Relaxed surfaces of Ta3Nb5 (P4/mmm)

Miller indices refer to the conventional cell with roughly a = 3.3 Å, c = 13.1 Å. A slab's termination, or an adsorbate's site, needn't be the most stable one. Unless it was free, the lattice is the bulk crystal's, which may come from another functional.

A (221) slab (45 Nb and 27 Ta atoms), relaxed in PBEsol with the first 28 atoms held:
72
Lattice="4.6338 0 0 2.3169 26.3076 0 0 0 25.14" pbc="T T F"
Nb 2.317 14.285 10.624
Nb 4.634 15.895 10.766
Ta 2.317 17.541 10.912
Nb 4.634 19.17 11.056
Ta 2.317 20.798 11.2
Nb 4.634 22.444 11.345
Nb 2.317 24.054 11.488
Ta 4.634 25.695 11.633
Nb 4.634 1.029 11.778
Nb 2.317 2.639 11.92
Ta 4.634 4.285 12.066
Nb 2.317 5.914 12.21
Ta 4.634 7.542 12.354
Nb 2.317 9.188 12.499
Nb 4.634 10.798 12.642
Ta 2.317 12.44 12.787
Nb 4.634 14.081 12.932
Nb 2.317 15.691 13.074
Ta 4.634 17.337 13.22
Nb 2.317 18.966 13.364
Ta 4.634 20.594 13.508
Nb 2.317 22.24 13.653
Nb 4.634 23.85 13.796
Ta 2.317 25.491 13.941
Nb 2.317 0.825 14.086
Nb 4.634 2.435 14.228
Ta 2.317 4.081 14.374
Nb 4.634 5.71 14.518
Nb 2.318 6.415 7.678
Ta 4.635 4.86 7.784
Ta 4.635 7.927 7.911
Nb 2.319 9.67 7.987
Nb 4.634 11.2 8.088
Ta 2.315 12.831 8.317
Nb 4.633 14.51 8.378
Nb 2.318 16.059 8.527
Ta 4.635 17.732 8.747
Nb 2.317 19.366 8.805
Ta 4.634 20.963 9.034
Nb 2.317 22.658 9.121
Nb 4.635 24.245 9.254
Nb 2.317 1.242 9.504
Ta 2.319 25.878 9.473
Nb 4.635 2.781 9.633
Ta 2.318 4.466 9.691
Nb 4.634 6.131 9.994
Ta 2.318 7.758 10.066
Nb 4.634 9.41 10.203
Nb 2.317 11.009 10.342
Ta 4.634 12.65 10.466
Ta 2.317 7.326 14.676
Nb 4.633 8.975 14.805
Nb 2.316 10.577 14.932
Ta 4.633 12.226 15.071
Nb 2.317 13.871 15.16
Nb 4.633 15.519 15.463
Ta 2.316 17.18 15.464
Nb 4.633 18.76 15.653
Ta 2.315 20.397 15.676
Nb 4.633 22.051 15.878
Nb 2.317 23.638 16.026
Ta 4.634 25.318 16.088
Nb 4.633 0.641 16.329
Nb 2.316 2.232 16.452
Ta 4.633 3.91 16.555
Nb 2.317 5.493 16.776
Ta 4.634 7.136 16.839
Nb 2.316 8.787 17.039
Nb 4.632 10.319 17.162
Ta 2.315 12.048 17.22
Nb 2.32 15.117 17.385
Nb 4.634 13.572 17.452

A (213) slab (40 Nb and 24 Ta atoms), relaxed in PBEsol with the first 24 atoms held:
64
Lattice="7.3267 0 0 -1.4653 13.8205 0 0 0 25.8332" pbc="T T F"
Ta 2.198 7.225 10.919
Nb 4.396 9.008 11.093
Ta -0.733 10.791 11.268
Nb 1.465 12.59 11.437
Nb 5.129 0.535 11.618
Ta 0 2.33 11.788
Nb 2.198 4.126 11.959
Nb 4.396 5.891 12.139
Ta -0.733 7.691 12.308
Nb 1.465 9.474 12.483
Ta 3.663 11.257 12.657
Nb 5.861 13.057 12.826
Nb 2.198 1.001 13.007
Ta 4.396 2.797 13.177
Nb 6.594 4.592 13.348
Nb 1.465 6.357 13.528
Ta 3.663 8.157 13.697
Nb 5.861 9.94 13.872
Ta 0.733 11.723 14.047
Nb 2.931 13.523 14.216
Nb 6.594 1.467 14.396
Ta 1.465 3.263 14.567
Nb 3.663 5.058 14.737
Nb 5.861 6.823 14.918
Nb 5.222 12.88 7.759
Ta 1.482 0.863 7.868
Nb 3.616 2.66 7.951
Nb 5.733 4.41 8.141
Ta 0.624 6.225 8.385
Nb 2.794 8.013 8.425
Nb -0.052 11.637 8.646
Ta 4.975 9.859 8.677
Nb 2.208 13.421 8.843
Ta 5.903 1.405 9.034
Nb 0.77 3.218 9.15
Nb 2.95 5 9.354
Ta 5.127 6.82 9.527
Nb -0.004 8.586 9.67
Ta 2.164 10.33 9.859
Nb 4.398 12.146 10.077
Nb 0.759 0.079 10.264
Ta 2.947 1.879 10.418
Nb 5.122 3.651 10.574
Nb -0.022 5.419 10.758
Ta 0.738 8.621 15.095
Nb 2.928 10.412 15.241
Ta 5.112 12.18 15.421
Nb 1.444 0.151 15.575
Nb 3.668 1.903 15.748
Ta 5.91 3.715 15.976
Nb 0.75 5.497 16.162
Nb 2.907 7.221 16.328
Ta 5.082 9.057 16.453
Nb -0.05 10.833 16.686
Ta 2.169 12.635 16.82
Nb 5.853 0.635 16.984
Ta 3.095 4.162 17.138
Nb 0.79 2.419 17.19
Nb 5.292 6.074 17.375
Nb 0.049 7.834 17.547
Ta 2.304 9.606 17.628
Nb 4.475 11.409 17.905
Ta -0.747 13.192 17.967
Nb 2.851 1.177 18.074

A (103) slab (20 Nb and 12 Ta atoms), relaxed in PBEsol with the first 12 atoms held:
32
Lattice="3.2766 0 0 0 16.38 0 0 0 25.0432" pbc="T T F"
Nb 1.638 10.146 10.714
Nb 0 7.87 11.055
Ta 1.638 5.565 11.374
Nb 0 3.274 11.703
Ta 1.638 0.983 12.032
Nb 0 15.058 12.351
Nb 1.638 12.783 12.692
Ta 0 10.481 13.014
Nb 1.638 8.18 13.335
Nb 0 5.904 13.676
Ta 1.638 3.599 13.995
Nb 0 1.308 14.324
Nb 1.638 0.192 7.705
Ta 0 14.363 7.918
Nb 1.638 12.083 8.179
Nb 0 9.867 8.511
Ta 1.638 7.558 8.875
Nb 0 5.288 9.116
Ta 1.638 3.052 9.468
Nb 0 0.671 9.713
Nb 1.638 14.74 10.101
Ta 0 12.414 10.427
Ta 1.638 15.426 14.629
Nb 0 13.096 14.942
Nb 1.638 10.788 15.328
Ta 0 8.423 15.582
Nb 1.638 6.156 15.898
Nb 0 3.91 16.217
Ta 1.638 1.615 16.505
Nb 0 15.751 16.872
Ta 1.638 13.472 17.131
Nb 0 11.268 17.337
